Relaxed structures: C2/m NbSb2(10-1) on Pm-3m NbRh3(111)

3 cells of NbSb2(10-1) on 4 of NbRh3(111), with [101] along [1-21]; the film is strained by +0.1% and −0.5% in the plane and +0.2% along its normal. The learned potential PET-MAD placed the film on the substrate, for up to three pairs of terminations. DFT then relaxed up to 6 Å on each side of the interface, with the rest of the substrate held and the rest of the film rigid, and the same atoms of each slab alone.

The interface (42 Nb, 72 Rh and 36 Sb atoms), relaxed in r2SCAN+rVV10:
150
Lattice="0 9.4542 0 -10.9168 0 0 0 0 38.4" pbc="T T F"
Rh -10.915 1.598 7.263
Rh -5.457 1.598 7.263
Rh -9.573 3.933 7.26
Rh -6.808 3.929 7.26
Rh -4.115 3.933 7.26
Rh -1.35 3.929 7.26
Rh -8.186 6.325 7.263
Rh -2.728 6.325 7.263
Rh -9.537 8.656 7.26
Rh -6.844 8.66 7.26
Rh -4.079 8.656 7.26
Rh -1.385 8.66 7.26
Nb -8.187 1.577 7.36
Nb -2.728 1.577 7.36
Nb -10.916 6.304 7.36
Nb -5.457 6.304 7.36
Nb -5.463 3.155 9.363
Nb -0.005 3.155 9.363
Nb -8.193 7.882 9.363
Nb -2.734 7.882 9.363
Rh -9.557 0.788 9.467
Rh -6.822 0.787 9.467
Rh -4.098 0.788 9.467
Rh -1.364 0.787 9.467
Rh -8.189 3.155 9.467
Rh -2.73 3.155 9.467
Rh -9.551 5.514 9.467
Rh -6.828 5.515 9.467
Rh -4.093 5.514 9.467
Rh -1.369 5.515 9.467
Rh -5.46 7.882 9.467
Rh -0.001 7.882 9.467
Rh -8.188 0 11.687
Nb -5.458 0 11.687
Rh -2.729 0 11.687
Nb 0 0 11.687
Rh -9.552 2.364 11.687
Rh -6.823 2.364 11.687
Rh -4.094 2.364 11.687
Rh -1.365 2.364 11.687
Nb -8.188 4.727 11.687
Rh -5.458 4.727 11.687
Nb -2.729 4.727 11.687
Rh 0 4.727 11.687
Rh -9.552 7.091 11.687
Rh -6.823 7.091 11.687
Rh -4.094 7.091 11.687
Rh -1.365 7.091 11.687
Nb -8.188 1.581 13.847
Nb -10.915 6.316 13.846
Nb -5.461 6.316 13.845
Rh -5.457 1.573 13.904
Nb -2.73 1.587 13.864
Rh -0.002 1.573 13.904
Rh -9.555 3.942 13.887
Rh -6.82 3.941 13.886
Rh -4.094 3.945 13.904
Rh -1.365 3.945 13.904
Rh -8.188 6.306 13.884
Rh -2.729 6.315 13.893
Rh -9.556 8.662 13.894
Rh -6.819 8.662 13.894
Rh -4.088 8.671 13.916
Rh -1.371 8.671 13.916
Rh -9.554 0.771 16.103
Rh -6.821 0.771 16.103
Rh -8.188 3.153 16.076
Rh -9.548 5.522 16.095
Rh -6.827 5.522 16.095
Rh -4.109 5.545 16.093
Rh -1.35 5.546 16.094
Rh -5.455 7.897 16.149
Rh -4.086 0.794 16.153
Rh -1.373 0.795 16.154
Nb -5.447 3.15 16.205
Rh -2.729 3.165 16.158
Nb -0.012 3.151 16.205
Nb -8.188 7.891 16.207
Rh -0.003 7.897 16.151
Nb -2.729 7.898 16.272
Nb -8.188 4.735 18.201
Nb -2.729 4.877 18.176
Nb -5.456 0.042 18.26
Nb -0.003 0.043 18.26
Rh -9.527 2.328 18.258
Rh -6.847 2.328 18.259
Rh -5.442 4.769 18.282
Rh -0.016 4.771 18.283
Rh -9.523 7.051 18.327
Rh -6.851 7.053 18.325
Rh -8.188 9.438 18.304
Rh -4.118 2.329 18.405
Rh -1.34 2.33 18.409
Rh -2.73 9.444 18.409
Rh -4.156 7.088 18.451
Rh -1.302 7.089 18.457
Sb -2.737 3.356 20.439
Sb -10.036 3.621 20.391
Sb -6.357 3.629 20.392
Sb -2.736 7.717 20.562
Sb -10.12 7.645 20.742
Sb -6.275 7.644 20.746
Nb -4.471 5.555 21.405
Nb -1.003 5.553 21.404
Nb -8.198 5.663 21.38
Nb -4.595 2.522 22.245
Nb -0.881 2.521 22.247
Nb -8.195 2.578 22.218
Sb -9.983 0.386 22.577
Sb -6.409 0.387 22.577
Sb -2.738 0.369 22.581
Sb -10.01 4.449 23.429
Sb -6.382 4.449 23.429
Sb -2.737 4.396 23.452
Sb -8.195 7.041 24.047
Sb -4.547 7.031 24.043
Sb -0.927 7.03 24.043
Sb -8.196 1.541 24.84
Sb -4.555 1.521 24.858
Sb -0.919 1.521 24.859
Nb -10.012 8.874 25.352
Nb -6.379 8.874 25.352
Nb -2.737 8.875 25.369
Nb -10.015 5.822 26.024
Nb -6.376 5.822 26.024
Nb -2.737 5.822 26.024
Sb -8.194 3.725 26.605
Sb -4.555 3.725 26.605
Sb -0.916 3.725 26.605
Sb -8.196 7.622 27.318
Sb -4.557 7.622 27.318
Sb -0.918 7.622 27.318
Sb -10.014 0.879 27.93
Sb -6.375 0.879 27.93
Sb -2.736 0.879 27.93
Sb -10.01 4.883 28.916
Sb -6.371 4.883 28.916
Sb -2.732 4.883 28.916
Nb -8.195 2.647 29.241
Nb -4.556 2.647 29.241
Nb -0.917 2.647 29.241
Nb -8.198 9.078 29.779
Nb -4.559 9.078 29.779
Nb -0.92 9.078 29.779
Sb -10.009 7.118 30.719
Sb -6.37 7.118 30.719
Sb -2.731 7.118 30.719
Sb -10.012 1.481 31.208
Sb -6.373 1.481 31.208
Sb -2.735 1.481 31.208

The strained slab of C2/m NbSb2(10-1) alone (18 Nb and 36 Sb atoms), relaxed in r2SCAN+rVV10:
54
Lattice="0 9.4542 0 -10.9168 0 0 0 0 25.6" pbc="T T F"
Sb -10.015 3.739 7.344
Sb -6.376 3.739 7.344
Sb -2.737 3.739 7.344
Sb -10.015 7.575 7.841
Sb -6.376 7.575 7.841
Sb -2.737 7.575 7.841
Nb -8.196 5.603 8.65
Nb -4.557 5.603 8.65
Nb -0.918 5.603 8.65
Nb -8.196 2.551 9.226
Nb -4.557 2.551 9.226
Nb -0.918 2.551 9.226
Sb -10.015 0.353 9.617
Sb -6.376 0.353 9.617
Sb -2.737 0.353 9.617
Sb -10.015 4.376 10.546
Sb -6.376 4.376 10.546
Sb -2.737 4.376 10.546
Sb -8.196 7.042 11.174
Sb -4.557 7.042 11.174
Sb -0.918 7.042 11.174
Sb -8.196 1.565 11.904
Sb -4.557 1.565 11.904
Sb -0.918 1.565 11.904
Nb -10.015 8.911 12.441
Nb -6.376 8.911 12.441
Nb -2.737 8.911 12.441
Nb -10.015 5.836 13.12
Nb -6.376 5.836 13.12
Nb -2.737 5.836 13.12
Sb -8.195 3.739 13.702
Sb -4.556 3.739 13.702
Sb -0.917 3.739 13.702
Sb -8.196 7.636 14.414
Sb -4.557 7.636 14.414
Sb -0.918 7.636 14.414
Sb -10.015 0.893 15.026
Sb -6.376 0.893 15.026
Sb -2.737 0.893 15.026
Sb -10.011 4.897 16.013
Sb -6.372 4.897 16.013
Sb -2.733 4.897 16.013
Nb -8.195 2.66 16.338
Nb -4.556 2.66 16.338
Nb -0.917 2.66 16.338
Nb -8.198 9.092 16.876
Nb -4.559 9.092 16.876
Nb -0.92 9.092 16.876
Sb -10.009 7.132 17.816
Sb -6.37 7.132 17.816
Sb -2.732 7.132 17.816
Sb -10.012 1.494 18.304
Sb -6.374 1.494 18.304
Sb -2.735 1.494 18.304
